Relaxed structures from a DFT study of these cases:
- N on O's site near the interface of amorphous SiO2 on amorphous InGaZnO4 (model 2)
- N on O's site with added H near the interface of amorphous SiO2 on amorphous InGaZnO4 (model 2)

They can include metastable forms and reference structures, such as a clean host or a free molecule. Learned potentials proposed many of the starting structures, and made any amorphous part.

A periodic cell (Ga20In20NO149Si35Zn20, charge -1), relaxed in r2SCAN:
245
Lattice="11 0 0 0 11 0 0 0 26.7144" pbc="T T T"
In 8.395 5.791 0.107
In 10.983 9.025 0.069
Zn 9.014 1.145 0.237
O 6.975 1.447 0.155
O 3.506 9.045 0.153
O 7.232 3.954 0.542
Zn 10.707 3.507 0.627
O 6.699 6.918 0.743
O 6.794 9.497 0.908
O 9.736 10.532 0.992
Zn 5.908 0.197 1.059
Ga 2.532 10.513 1.116
Zn 2.65 7.553 1.248
O 9.712 7.79 1.282
Zn 2.334 2.534 1.742
O 3.949 6.229 1.677
O 4.216 0.036 1.809
O 9.513 2.392 1.777
O 1.422 9.166 1.813
O 1.001 4.054 2.023
O 9.069 5.313 2.094
O 1.611 0.835 2.163
In 8.478 9.219 2.273
Zn 10.689 6.552 2.365
Zn 10.548 0.719 2.458
In 7.878 3.42 2.592
In 5.707 6.65 2.591
O 3.551 3.325 2.925
O 1.48 6.822 2.925
In 2.831 5.23 3.187
O 6.58 1.969 3.34
O 7.461 7.627 3.448
Ga 4.547 10.246 3.482
O 8.922 10.813 3.535
O 6.735 5.052 3.63
Ga 1.615 8.575 3.645
O 3.521 8.737 3.692
O 6.354 10.179 3.744
In 0.05 3.608 3.817
Ga 8.476 5.965 3.842
Zn 4.796 2.378 4.017
O 0.138 1.629 4.238
Zn 1.897 0.824 4.299
Ga 7.338 0.658 4.446
O 9.122 4.055 4.396
O 4.421 6.247 4.401
O 10.062 6.72 4.406
O 3.846 0.612 4.505
O 0.901 10.005 4.613
O 1.54 4.634 5.061
Zn 6.879 8.666 5.114
Zn 10.058 0.076 5.158
Ga 5.707 5.126 5.323
Ga 3.708 7.703 5.452
O 1.784 7.767 5.527
O 8.619 1.347 5.645
O 4.537 3.636 5.568
O 5.023 9.004 5.944
Ga 2.747 3.609 6.137
In 0.225 6.336 6.127
O 6.63 6.714 6.088
O 8.313 9.562 6.074
O 6.171 0.951 6.226
O 2.325 1.796 6.259
In 9.023 3.247 6.426
O 7.016 4.203 6.393
In 4.303 0.053 6.528
Ga 1.071 9.478 6.463
O 10.973 10.973 6.923
O 3.978 6.66 7.015
O 9.524 5.311 7.078
Zn 7.865 0.383 7.3
Zn 6.152 2.671 7.284
Ga 7.713 5.785 7.302
O 2.68 9.863 7.252
Ga 0.868 1.488 7.42
O 10.889 3.038 7.401
O 10.845 8.306 7.404
Zn 5.569 7.737 7.489
Ga 9.02 8.819 7.573
O 2.818 4.103 7.893
O 8.036 2.258 8.132
O 1.07 6.079 8.144
O 8.131 7.396 8.317
Ga 2.971 5.949 8.357
O 4.397 0.618 8.587
Zn 0.008 4.501 8.707
O 8.358 10.113 8.769
Zn 3.327 2.493 8.877
O 5.395 3.052 9.008
O 7.175 5.217 9.037
O 5.396 8.771 9.02
O 1.652 1.429 9.082
Ga 0.644 7.804 9.208
In 3.502 9.71 9.183
O 2.555 7.724 9.537
Ga 8.601 2.677 9.82
O 4.186 5.774 9.782
Ga 8.678 6.154 9.803
Ga 5.646 4.641 9.918
O 0.508 9.57 9.99
Zn 9.812 10.529 10.025
O 9.957 1.47 10.144
O 9.481 4.357 10.105
O 10.282 7.044 10.128
In 6.982 8.921 10.322
In 5.277 1.341 10.434
Ga 0.676 1.98 10.524
O 1.038 3.804 10.795
O 3.679 2.618 10.851
O 7.357 2.134 11.109
Ga 3.679 7.076 11.131
O 3.451 10.564 11.068
O 7.826 7.099 11.152
O 6.068 10.621 11.311
O 8.701 9.707 11.51
Ga 2.721 3.887 11.668
O 5.924 4.722 11.74
In 1.522 10.102 11.747
O 5.276 7.878 11.845
Zn 10.622 4.784 11.878
O 0.918 1.113 12.107
O 3.048 5.645 12.211
In 9.628 7.911 12.284
O 2.671 8.234 12.303
In 7.621 0.363 12.45
Zn 6.94 3.382 12.685
In 6.663 6.409 12.778
In 4.347 9.632 12.784
N 10.672 6.279 12.992
Zn 1.368 7.012 13.089
O 0.257 9.219 13.285
O 2.567 3.42 13.442
O 6.189 1.822 13.484
O 10.268 3.389 13.61
O 8.014 4.748 13.603
O 8.009 7.694 13.827
O 2.463 10.505 13.825
O 8.96 0.658 13.884
In 0.908 2.122 13.907
O 5.598 10.464 14.187
In 3.431 5.108 14.256
O 5.256 6.264 14.424
Si 1.134 9.896 14.49
Si 9.162 4.094 14.581
Si 5.611 0.98 14.753
O 0.176 0.105 15.063
O 2.179 6.484 15.139
O 4.158 1.539 15.226
Si 9.532 10.961 15.188
Si 8.117 8.122 15.376
O 9.001 9.465 15.427
O 8.269 3.027 15.45
O 4.003 8.277 15.632
O 1.639 2.482 15.749
Si 5.275 7.274 15.726
O 1.405 8.914 15.74
O 9.876 4.943 15.796
O 6.57 8.189 15.894
O 6.584 1.13 16.057
Si 3.169 2.423 16.126
O 3.888 3.99 16.149
Si 2.499 7.778 16.053
O 9.173 0.784 16.527
Si 7.966 1.852 16.5
O 8.808 7.159 16.457
O 5.06 6.248 16.969
Si 9.4 5.808 17.075
Si 4.642 4.761 17.419
O 2.525 7.557 17.646
O 3.184 1.959 17.668
O 5.918 3.925 17.865
O 7.936 2.405 18.022
O 8.271 5.048 17.96
O 10.553 6.21 18.148
O 0.755 0.786 18.405
Si 7.393 3.828 18.529
O 3.627 4.83 18.653
Si 2.026 1.782 18.771
Si 2.565 7.932 19.209
O 1.391 3.189 19.252
O 9.874 9.782 19.259
O 2.987 9.465 19.491
Si 10.856 0.066 19.558
Si 10.845 6.559 19.707
O 1.122 7.541 19.806
O 2.892 1.099 19.967
O 3.64 7.048 20.014
O 7.343 3.856 20.143
Si 3.784 5.455 20.145
O 9.915 1.146 20.345
O 9.676 7.433 20.44
O 0.108 5.15 20.491
Si 2.554 10.63 20.538
Si 1.245 3.996 20.648
Si 9.286 8.998 20.601
O 0.956 10.538 20.642
O 5.237 5.241 20.749
O 2.636 4.747 21.028
O 7.692 9.064 20.961
Si 6.473 4.44 21.378
Si 9.387 0.601 21.787
O 0.975 2.872 21.783
O 9.814 9.989 21.834
O 7.764 0.552 21.891
O 3.189 10.524 21.991
Si 7.236 10.025 22.22
O 5.849 3.234 22.254
O 7.325 5.457 22.271
O 5.644 9.887 22.32
O 10.03 1.525 22.94
Si 4.397 10.616 23.035
Si 0.456 2.269 23.182
O 4.883 1.1 23.43
O 9.612 4.995 23.409
O 8.787 7.408 23.365
Si 8.246 5.879 23.529
Si 5.303 2.636 23.632
O 7.841 9.745 23.707
O 1.374 1.218 24.028
O 3.945 3.37 24.191
O 0.467 3.485 24.23
O 0.932 6.009 24.286
Si 8.859 8.67 24.383
O 3.869 9.903 24.372
Si 10.769 4.897 24.508
O 6.462 2.841 24.759
O 3.213 7.343 24.813
O 10.304 9.159 24.836
O 7.553 5.641 24.939
Si 2.047 6.375 25.402
Si 3.988 8.658 25.384
O 5.573 8.333 25.458
Si 1.199 1.265 25.658
Si 3.454 3.522 25.725
O 8.146 8.198 25.789
O 2.741 4.957 25.921
O 10.225 4.907 26.055
O 10.778 1.829 26.192
O 2.373 2.36 26.251
O 1.53 10.806 26.264
Si 6.365 2.911 26.382
O 1.291 7.15 26.598
Si 6.729 8.267 26.555
O 4.755 3.176 26.67

A periodic cell (Ga20In20NO149Si35Zn20, net moment 1 μB), relaxed in r2SCAN:
245
Lattice="11 0 0 0 11 0 0 0 26.7144" pbc="T T T"
In 8.418 5.812 0.102
In 0.001 9.041 0.06
O 7.004 1.467 0.166
O 3.524 9.062 0.153
Zn 9.037 1.17 0.253
O 7.258 3.97 0.537
Zn 10.741 3.524 0.606
O 6.715 6.928 0.736
O 6.806 9.505 0.906
Zn 5.915 0.2 1.015
O 9.754 10.55 1.002
Ga 2.55 10.521 1.118
Zn 2.668 7.569 1.244
O 9.729 7.805 1.267
Zn 2.37 2.53 1.732
O 3.967 6.245 1.669
O 4.236 0.061 1.8
O 9.563 2.425 1.809
O 1.442 9.175 1.821
O 1.043 4.066 2
O 9.096 5.332 2.098
O 1.629 0.841 2.176
Zn 10.715 6.578 2.347
In 8.497 9.234 2.261
Zn 10.572 0.714 2.466
In 7.898 3.45 2.586
In 5.729 6.664 2.581
O 3.567 3.325 2.935
O 1.497 6.832 2.944
In 2.846 5.232 3.157
O 6.613 1.997 3.344
O 7.483 7.652 3.438
Ga 4.571 10.274 3.469
O 6.763 5.075 3.633
Ga 1.64 8.594 3.647
O 8.938 10.816 3.551
In 0.035 3.586 3.746
O 3.549 8.761 3.692
Ga 8.499 5.992 3.839
O 6.372 10.204 3.763
Zn 4.831 2.393 4.007
Zn 1.907 0.824 4.299
O 0.15 1.631 4.258
Ga 7.367 0.685 4.439
O 9.152 4.083 4.412
O 4.454 6.257 4.387
O 10.075 6.775 4.395
O 3.858 0.633 4.501
O 0.908 10.009 4.633
O 1.551 4.607 5.033
Zn 6.926 8.7 5.103
Zn 10.071 0.084 5.17
Ga 5.739 5.156 5.329
Ga 3.747 7.716 5.431
O 1.824 7.791 5.526
O 4.576 3.64 5.574
O 8.636 1.37 5.659
In 0.3 6.302 6.021
O 5.047 9.018 5.952
Ga 2.77 3.582 6.094
O 6.714 6.765 6.068
O 8.329 9.592 6.131
O 6.176 0.973 6.226
O 2.307 1.788 6.276
In 9.045 3.261 6.447
O 7.047 4.247 6.408
In 4.318 0.057 6.509
Ga 1.083 9.48 6.48
O 10.971 10.978 6.943
O 4.089 6.629 6.971
O 9.58 5.321 7.055
Zn 7.852 0.385 7.301
Zn 6.149 2.708 7.254
Ga 7.783 5.844 7.29
O 2.696 9.876 7.254
Ga 0.844 1.507 7.439
Zn 5.634 7.758 7.459
O 10.881 8.353 7.511
O 10.864 3.06 7.553
Ga 9.048 8.849 7.625
O 2.862 4.038 7.866
O 1.246 6.126 7.941
O 8.013 2.244 8.147
Ga 3.063 5.869 8.253
O 8.233 7.397 8.383
O 4.41 0.616 8.585
Zn 0.019 4.672 8.671
O 8.298 10.106 8.829
Zn 3.296 2.426 8.854
O 5.407 3.064 9.001
O 7.132 5.291 8.996
O 5.385 8.723 9.023
O 1.631 1.322 9.102
Ga 0.625 7.64 9.195
In 3.53 9.704 9.161
O 2.496 7.802 9.614
O 4.155 5.779 9.766
O 10.508 6.294 9.816
Ga 8.528 2.565 9.865
Ga 5.637 4.659 9.883
Ga 8.658 6.016 9.86
O 9.93 1.402 10.145
Zn 9.676 10.515 10.153
In 6.939 8.912 10.336
In 5.277 1.372 10.401
O 0.042 9.092 10.434
Ga 0.647 1.927 10.515
O 9.132 4.209 10.465
O 3.645 2.623 10.822
O 0.964 3.74 10.828
O 3.315 10.536 11.036
O 7.27 2.007 11.146
Ga 3.668 7.082 11.111
O 7.98 7.139 11.165
O 5.916 10.598 11.327
Ga 2.667 3.885 11.633
O 8.521 9.761 11.637
O 5.959 4.752 11.7
O 5.318 7.857 11.818
In 1.46 9.998 11.753
Zn 10.438 4.575 11.914
O 0.839 1.023 12.101
O 3.007 5.647 12.197
In 9.63 8.093 12.306
O 2.728 8.233 12.356
In 7.405 0.324 12.606
Zn 6.976 3.385 12.607
N 10.802 6.349 12.555
In 6.723 6.406 12.748
In 4.338 9.673 12.73
Zn 1.463 7.008 13.179
O 2.568 3.404 13.414
O 0.289 9.089 13.399
O 6.137 1.952 13.572
O 8.054 4.706 13.595
O 10.311 3.419 13.655
O 2.433 10.52 13.823
O 8.903 0.666 13.901
In 0.946 2.067 13.878
O 8.174 7.552 13.864
O 5.636 10.55 14.126
In 3.475 5.068 14.226
O 5.279 6.235 14.375
Si 1.145 9.896 14.543
Si 9.151 4.054 14.624
Si 5.578 1.045 14.794
O 0.148 0.101 15.047
O 2.171 6.511 15.065
Si 9.503 10.961 15.187
O 4.101 1.508 15.264
Si 8.159 8.087 15.391
O 9.017 9.441 15.38
O 8.31 3.002 15.523
O 4.026 8.245 15.597
O 1.612 2.505 15.729
O 9.852 5.026 15.75
Si 5.297 7.243 15.679
O 6.582 8.183 15.781
O 1.454 8.944 15.806
O 6.551 1.147 16.097
Si 3.132 2.437 16.145
O 3.884 3.992 16.141
Si 2.527 7.772 16.05
O 9.137 0.726 16.556
Si 7.955 1.818 16.556
O 8.787 7.19 16.559
O 5.109 6.223 16.926
Si 9.396 5.808 17.102
Si 4.661 4.752 17.416
O 2.574 7.496 17.628
O 3.151 1.991 17.683
O 5.928 3.902 17.86
O 8.285 4.996 17.946
O 7.929 2.364 18.073
O 10.566 6.178 18.158
O 0.742 0.797 18.405
Si 7.394 3.801 18.552
O 3.647 4.848 18.643
Si 2.005 1.79 18.795
Si 2.583 7.924 19.19
O 1.379 3.2 19.27
O 9.859 9.789 19.255
O 2.999 9.463 19.444
Si 10.853 0.06 19.561
Si 10.858 6.561 19.716
O 1.131 7.548 19.766
O 2.884 1.093 19.968
O 3.649 7.052 20.017
Si 3.802 5.46 20.146
O 7.354 3.859 20.159
O 9.937 1.149 20.358
O 9.688 7.439 20.434
O 0.128 5.168 20.518
Si 2.561 10.61 20.518
Si 9.288 9.002 20.605
O 0.964 10.503 20.616
Si 1.256 4.005 20.67
O 5.26 5.252 20.734
O 2.659 4.744 21.027
O 7.697 9.065 20.968
Si 6.483 4.453 21.391
Si 9.399 0.603 21.798
O 0.989 2.881 21.8
O 9.826 9.991 21.835
O 7.776 0.556 21.891
O 3.199 10.492 21.968
Si 7.243 10.032 22.224
O 5.849 3.253 22.261
O 7.338 5.474 22.272
O 5.653 9.893 22.322
O 10.043 1.526 22.951
Si 4.397 10.618 23.023
Si 0.466 2.275 23.196
O 4.868 1.111 23.406
O 9.629 5.008 23.405
O 8.808 7.421 23.364
Si 8.264 5.893 23.529
Si 5.303 2.639 23.632
O 7.851 9.756 23.71
O 1.389 1.225 24.038
O 3.952 3.378 24.2
O 0.474 3.491 24.243
O 0.953 6.017 24.285
Si 8.875 8.684 24.381
O 3.871 9.914 24.368
Si 10.785 4.911 24.505
O 6.465 2.833 24.759
O 3.23 7.35 24.821
O 10.317 9.181 24.833
O 7.57 5.651 24.937
Si 2.063 6.383 25.406
Si 4.001 8.671 25.381
O 5.587 8.354 25.453
Si 1.215 1.272 25.666
Si 3.47 3.533 25.734
O 8.163 8.209 25.788
O 2.751 4.965 25.933
O 10.242 4.927 26.054
O 10.795 1.839 26.204
O 2.393 2.363 26.263
O 1.539 10.813 26.274
Si 6.384 2.926 26.382
Si 6.743 8.277 26.548
O 1.305 7.162 26.603
O 4.775 3.191 26.679

A periodic cell (Ga20In20NO149Si35Zn20, charge +4, net moment 1 μB), relaxed in r2SCAN:
245
Lattice="11 0 0 0 11 0 0 0 26.7144" pbc="T T T"
In 0.008 9.026 0.095
Zn 9.034 1.157 0.248
O 7.001 1.511 0.165
In 8.516 5.894 0.237
O 3.507 9.003 0.156
O 7.297 4.025 0.531
Zn 10.76 3.498 0.598
Zn 5.892 0.152 0.833
O 6.711 6.893 0.764
O 6.868 9.489 0.751
Ga 2.572 10.477 1.104
O 9.716 10.524 1.068
Zn 2.654 7.513 1.225
O 9.666 7.749 1.248
Zn 2.409 2.523 1.69
O 3.956 6.204 1.704
O 4.281 0 1.754
O 9.585 2.401 1.828
O 1.426 9.159 1.831
O 1.068 4.047 1.986
O 1.683 0.819 2.187
O 9.152 5.296 2.184
In 8.427 9.204 2.272
Zn 10.639 0.711 2.422
Zn 10.702 6.604 2.414
In 7.915 3.421 2.577
In 5.723 6.607 2.609
O 1.49 6.823 2.966
O 3.482 3.259 3.065
In 2.825 5.205 3.17
O 6.656 1.983 3.393
Ga 4.615 10.223 3.418
O 7.488 7.605 3.463
Ga 1.64 8.58 3.646
O 8.991 10.783 3.595
In 0.042 3.56 3.711
O 6.78 5.037 3.659
O 3.541 8.748 3.727
O 6.43 10.121 3.713
Ga 8.512 5.943 3.897
Zn 4.866 2.372 3.998
Zn 1.977 0.851 4.262
O 0.181 1.604 4.254
Ga 7.36 0.623 4.437
O 9.169 4.008 4.435
O 4.464 6.214 4.435
O 3.927 0.584 4.47
O 10.065 6.746 4.48
O 0.888 9.989 4.642
Zn 10.158 0.035 5.129
O 1.544 4.603 5.055
Zn 6.936 8.624 5.146
Ga 5.772 5.111 5.347
Ga 3.745 7.689 5.445
O 4.637 3.585 5.635
O 1.802 7.767 5.571
O 8.71 1.211 5.681
O 5.072 8.968 5.969
Ga 2.798 3.567 6.053
In 0.314 6.234 6.085
O 6.262 0.904 6.173
O 2.363 1.763 6.227
O 6.716 6.723 6.151
O 8.339 9.48 6.206
In 9.092 3.18 6.422
O 7.116 4.199 6.399
In 4.365 0.016 6.466
Ga 1.135 9.443 6.486
O 10.992 10.956 6.895
O 3.992 6.639 7.029
O 9.635 5.207 7.09
Zn 6.14 2.674 7.2
Zn 7.857 0.272 7.322
Ga 7.84 5.77 7.282
O 2.723 9.913 7.254
Ga 0.92 1.457 7.393
O 10.878 2.948 7.531
Zn 5.579 7.682 7.511
O 10.966 8.414 7.639
Ga 9.116 8.79 7.689
O 2.768 4.046 7.828
O 7.996 2.18 8.092
O 1.097 6.12 8.181
Ga 2.96 5.853 8.284
O 8.558 7.209 8.439
O 4.477 0.651 8.525
Zn 0.029 4.503 8.71
Zn 3.321 2.458 8.803
O 5.406 3.061 8.94
O 8.33 10.031 8.875
O 6.914 5.42 8.954
O 5.441 8.728 9.038
O 1.681 1.306 9.081
In 3.611 9.787 9.156
Ga 0.749 7.832 9.291
O 2.587 7.935 9.606
Ga 8.498 2.602 9.794
O 3.999 5.736 9.834
Ga 5.498 4.63 9.882
Ga 8.406 5.998 9.885
O 9.918 1.491 10.137
O 9.267 4.343 10.158
Zn 9.675 10.602 10.179
In 5.223 1.414 10.42
Ga 0.665 1.953 10.45
O 10.94 6.484 10.449
In 6.938 8.989 10.401
O 0.099 9.25 10.495
O 0.925 3.788 10.723
O 3.688 2.833 10.758
O 3.426 10.708 11.023
O 7.261 2.141 11.109
Ga 3.695 7.15 11.109
O 8.055 7.201 11.197
O 5.968 10.683 11.332
Ga 2.616 4.022 11.579
O 5.982 4.847 11.648
O 8.524 9.864 11.67
In 1.565 10.141 11.749
N 10.812 6.444 11.8
O 5.367 7.905 11.817
Zn 10.391 4.476 11.915
O 0.837 1.098 12.059
O 2.833 5.8 12.226
O 2.798 8.381 12.278
In 9.637 8.268 12.371
In 7.412 0.46 12.618
Zn 6.882 3.457 12.628
In 4.402 9.75 12.738
In 6.733 6.455 12.783
Zn 1.527 7.178 13.154
O 2.515 3.478 13.334
O 6.069 2.009 13.537
O 8.109 4.754 13.465
O 0.38 8.894 13.475
O 10.357 3.542 13.63
O 8.964 0.834 13.822
O 2.388 10.559 13.778
In 0.953 2.093 13.857
O 8.311 7.493 13.858
O 5.662 10.614 14.136
In 3.383 5.089 14.275
O 5.234 6.21 14.333
Si 9.147 4.141 14.593
Si 1.155 9.894 14.567
Si 5.551 1.112 14.802
O 0.119 0.094 14.945
O 2.099 6.603 15.036
Si 9.474 0.055 15.114
O 8.907 9.555 15.193
O 4.062 1.537 15.254
O 8.296 3.07 15.436
Si 8.191 8.129 15.362
Si 5.287 7.216 15.65
O 4.03 8.236 15.569
O 1.587 2.552 15.69
O 9.792 5.144 15.705
O 6.6 8.121 15.662
O 1.514 9.045 15.871
O 6.548 1.254 16.072
O 3.834 4.01 16.144
Si 2.533 7.817 16.086
Si 3.092 2.451 16.163
O 9.132 0.801 16.487
Si 7.963 1.912 16.519
O 8.892 7.359 16.57
O 5.098 6.214 16.898
Si 9.364 5.905 17.096
Si 4.624 4.762 17.429
O 3.085 1.99 17.684
O 2.596 7.526 17.651
O 8.159 5.136 17.847
O 5.88 3.894 17.868
O 7.989 2.489 18.014
O 10.53 6.146 18.178
O 0.697 0.792 18.434
Si 7.374 3.89 18.509
O 3.595 4.878 18.636
Si 1.957 1.789 18.822
Si 2.561 7.942 19.231
O 1.329 3.202 19.286
O 9.838 9.78 19.289
O 2.973 9.474 19.519
Si 10.823 0.058 19.602
Si 10.831 6.556 19.731
O 1.091 7.557 19.753
O 2.852 1.108 19.985
O 7.377 3.931 20.119
O 3.607 7.051 20.059
Si 3.752 5.459 20.155
O 9.886 1.127 20.404
O 9.647 7.42 20.447
O 0.099 5.175 20.555
Si 9.255 8.986 20.62
Si 2.531 10.638 20.571
Si 1.219 4.002 20.688
O 5.221 5.227 20.713
O 0.931 10.527 20.673
O 2.63 4.725 21.041
O 7.658 9.047 20.974
Si 6.46 4.453 21.343
Si 9.371 0.57 21.844
O 0.946 2.886 21.83
O 9.78 9.948 21.885
O 7.75 0.531 21.968
O 3.154 10.587 22.039
O 7.292 5.511 22.238
Si 7.183 10.01 22.217
O 5.89 3.253 22.255
O 5.593 9.902 22.303
O 10.034 1.476 23.004
Si 4.386 10.657 23.053
Si 0.448 2.243 23.21
O 8.939 7.408 23.299
O 9.536 4.898 23.444
Si 8.312 5.933 23.374
O 4.937 1.118 23.49
Si 5.334 2.666 23.634
O 7.736 9.645 23.724
O 1.399 1.216 24.057
O 3.969 3.392 24.197
O 0.43 3.448 24.29
O 0.848 6.003 24.3
Si 8.848 8.661 24.34
O 3.896 9.938 24.415
Si 10.73 4.856 24.525
O 6.494 2.967 24.765
O 3.125 7.368 24.777
O 7.557 5.833 24.885
O 10.191 9.248 24.937
Si 1.996 6.373 25.384
O 5.521 8.221 25.436
Si 3.953 8.642 25.356
Si 1.231 1.253 25.675
Si 3.47 3.547 25.721
O 8.098 7.939 25.672
O 2.712 4.966 25.909
O 10.16 4.893 26.069
O 10.813 1.798 26.256
O 2.414 2.352 26.277
O 1.532 10.787 26.293
Si 6.391 2.983 26.389
Si 6.695 8.188 26.499
O 1.256 7.141 26.611
O 4.778 3.238 26.692

A periodic cell (Ga20In20NO149Si35Zn20, charge +3, net moment 2 μB), relaxed in r2SCAN:
245
Lattice="11 0 0 0 11 0 0 0 26.7144" pbc="T T T"
In 8.382 5.74 0.048
In 0.035 9.022 0.082
Zn 9.03 1.19 0.225
O 7.004 1.441 0.17
O 3.542 9.051 0.155
O 7.256 3.927 0.541
Zn 10.764 3.519 0.569
O 6.725 6.881 0.758
Zn 5.885 0.13 0.887
O 6.795 9.45 0.923
Ga 2.574 10.506 1.101
O 9.727 10.575 1.057
Zn 2.695 7.555 1.223
O 9.778 7.857 1.343
Zn 2.381 2.541 1.675
O 3.969 6.225 1.704
O 4.26 0.038 1.795
O 9.602 2.423 1.823
O 1.474 9.17 1.83
O 1.057 4.082 1.978
O 9.101 5.338 2.084
O 1.644 0.841 2.171
Zn 10.736 6.536 2.315
In 8.461 9.187 2.283
Zn 10.601 0.719 2.46
In 7.917 3.434 2.567
In 5.74 6.633 2.592
O 1.491 6.819 2.973
O 3.457 3.268 3.054
In 2.835 5.224 3.161
O 6.634 2.01 3.384
Ga 4.614 10.232 3.442
O 7.481 7.625 3.48
O 9.033 10.802 3.533
O 6.785 5.054 3.647
Ga 1.641 8.575 3.636
In 0.052 3.557 3.702
O 3.554 8.745 3.74
Ga 8.524 5.975 3.823
O 6.424 10.162 3.784
Zn 4.839 2.379 3.982
O 0.174 1.599 4.25
Zn 1.958 0.82 4.254
O 9.175 4.028 4.395
O 4.468 6.222 4.435
O 3.904 0.597 4.474
Ga 7.327 0.679 4.46
O 10.072 6.736 4.457
O 0.917 9.986 4.637
O 1.541 4.596 5.059
Zn 10.115 0.01 5.163
Zn 6.93 8.644 5.157
Ga 5.779 5.123 5.327
Ga 3.748 7.692 5.446
O 4.631 3.597 5.624
O 1.806 7.76 5.583
O 8.672 1.245 5.65
O 5.063 8.977 5.993
Ga 2.797 3.563 6.051
In 0.313 6.233 6.055
O 6.216 0.929 6.207
O 2.364 1.761 6.25
O 6.71 6.746 6.159
O 8.383 9.506 6.17
In 9.079 3.181 6.386
O 7.112 4.216 6.391
In 4.339 0.036 6.473
Ga 1.14 9.446 6.477
O 10.994 10.945 6.912
O 3.987 6.64 7.035
O 9.636 5.206 7.084
Zn 6.13 2.697 7.198
Zn 7.846 0.314 7.305
Ga 7.846 5.786 7.263
O 2.718 9.918 7.269
Ga 0.908 1.449 7.396
O 10.865 2.942 7.514
Zn 5.569 7.687 7.518
O 10.972 8.418 7.64
Ga 9.129 8.816 7.671
O 2.761 4.042 7.83
O 7.999 2.208 8.093
O 1.093 6.122 8.187
Ga 2.954 5.844 8.278
O 8.574 7.229 8.421
O 4.459 0.668 8.548
Zn 0.013 4.504 8.668
Zn 3.306 2.451 8.802
O 5.404 3.087 8.946
O 6.923 5.45 8.947
O 8.322 10.047 8.854
O 1.661 1.303 9.091
O 5.427 8.728 9.052
In 3.603 9.8 9.163
Ga 0.746 7.831 9.283
O 2.575 7.954 9.626
Ga 8.498 2.623 9.786
O 3.998 5.75 9.829
Ga 5.509 4.661 9.867
Ga 8.424 6.023 9.867
O 9.908 1.505 10.154
O 9.266 4.361 10.157
Zn 9.67 10.616 10.156
In 5.233 1.441 10.411
In 6.935 9.012 10.391
Ga 0.659 1.959 10.459
O 10.925 6.496 10.455
O 0.077 9.249 10.506
O 0.92 3.792 10.734
O 3.666 2.815 10.762
O 3.414 10.704 11.037
O 7.266 2.161 11.111
Ga 3.691 7.162 11.107
O 8.06 7.22 11.185
O 5.963 10.704 11.329
Ga 2.616 4.023 11.575
O 5.982 4.863 11.642
O 8.517 9.884 11.657
N 10.821 6.45 11.809
O 5.366 7.919 11.821
In 1.556 10.139 11.751
Zn 10.388 4.482 11.909
O 0.828 1.098 12.068
O 2.838 5.799 12.219
In 9.64 8.291 12.348
O 2.795 8.38 12.294
In 7.414 0.479 12.609
Zn 6.884 3.476 12.622
In 4.398 9.762 12.739
In 6.738 6.472 12.771
Zn 1.508 7.171 13.133
O 2.516 3.482 13.334
O 6.079 2.026 13.539
O 8.109 4.767 13.469
O 0.372 8.911 13.471
O 10.357 3.551 13.63
O 8.966 0.834 13.821
O 8.318 7.51 13.845
O 2.386 10.567 13.785
In 0.955 2.1 13.859
O 5.661 10.629 14.134
In 3.388 5.093 14.265
O 5.24 6.206 14.325
Si 9.148 4.15 14.594
Si 1.152 9.9 14.568
Si 5.555 1.127 14.799
O 0.119 0.098 14.957
O 2.088 6.598 15.011
Si 9.474 0.061 15.117
O 4.065 1.556 15.243
O 8.907 9.561 15.201
O 8.297 3.076 15.434
Si 8.191 8.135 15.352
Si 5.289 7.215 15.639
O 6.596 8.13 15.641
O 4.026 8.227 15.552
O 1.59 2.562 15.692
O 9.793 5.149 15.708
O 1.51 9.037 15.864
O 6.547 1.265 16.074
O 3.834 4.023 16.145
Si 2.527 7.804 16.064
Si 3.096 2.463 16.162
O 9.129 0.809 16.488
Si 7.963 1.923 16.523
O 8.879 7.358 16.561
O 5.114 6.218 16.892
Si 9.361 5.91 17.099
Si 4.638 4.767 17.428
O 2.594 7.482 17.62
O 3.1 1.984 17.676
O 5.894 3.891 17.848
O 8.16 5.14 17.85
O 7.998 2.496 18.018
O 10.527 6.163 18.176
O 0.708 0.799 18.423
Si 7.377 3.894 18.522
O 3.626 4.879 18.646
Si 1.975 1.784 18.82
Si 2.573 7.927 19.195
O 1.369 3.205 19.28
O 9.837 9.786 19.28
O 2.978 9.469 19.43
Si 10.832 0.056 19.59
Si 10.843 6.559 19.734
O 1.112 7.55 19.734
O 2.871 1.087 19.975
O 3.63 7.063 20.034
O 7.37 3.934 20.123
Si 3.786 5.472 20.164
O 9.914 1.141 20.391
O 0.122 5.17 20.532
O 9.68 7.433 20.459
Si 2.548 10.602 20.524
Si 9.278 8.996 20.633
O 0.951 10.498 20.633
Si 1.248 4.007 20.682
O 5.25 5.259 20.729
O 2.653 4.742 21.04
O 7.689 9.047 21
Si 6.495 4.491 21.376
Si 9.386 0.592 21.832
O 0.98 2.881 21.812
O 7.765 0.539 21.945
O 9.816 9.979 21.87
O 3.184 10.472 21.976
O 7.353 5.529 22.236
Si 7.229 10.012 22.25
O 5.895 3.281 22.262
O 5.64 9.873 22.337
O 10.04 1.515 22.984
Si 4.39 10.618 23.016
Si 0.462 2.265 23.2
O 4.859 1.121 23.368
O 9.616 4.97 23.405
O 8.88 7.403 23.414
Si 8.272 5.889 23.51
Si 5.313 2.641 23.604
O 7.816 9.712 23.748
O 1.393 1.213 24.042
O 3.964 3.38 24.193
O 0.48 3.473 24.268
O 0.936 6.014 24.294
Si 8.867 8.675 24.411
O 3.892 9.933 24.391
Si 10.78 4.894 24.494
O 6.459 2.804 24.76
O 3.214 7.353 24.825
O 7.533 5.631 24.899
O 10.28 9.25 24.903
Si 2.057 6.372 25.402
Si 4.008 8.665 25.367
O 5.589 8.313 25.463
Si 1.214 1.254 25.659
Si 3.471 3.527 25.717
O 8.181 8.153 25.825
O 2.75 4.957 25.938
O 10.232 4.92 26.052
O 10.795 1.813 26.221
O 2.392 2.352 26.271
O 1.527 10.797 26.291
Si 6.368 2.895 26.372
O 1.305 7.143 26.621
Si 6.744 8.222 26.552
O 4.764 3.173 26.69
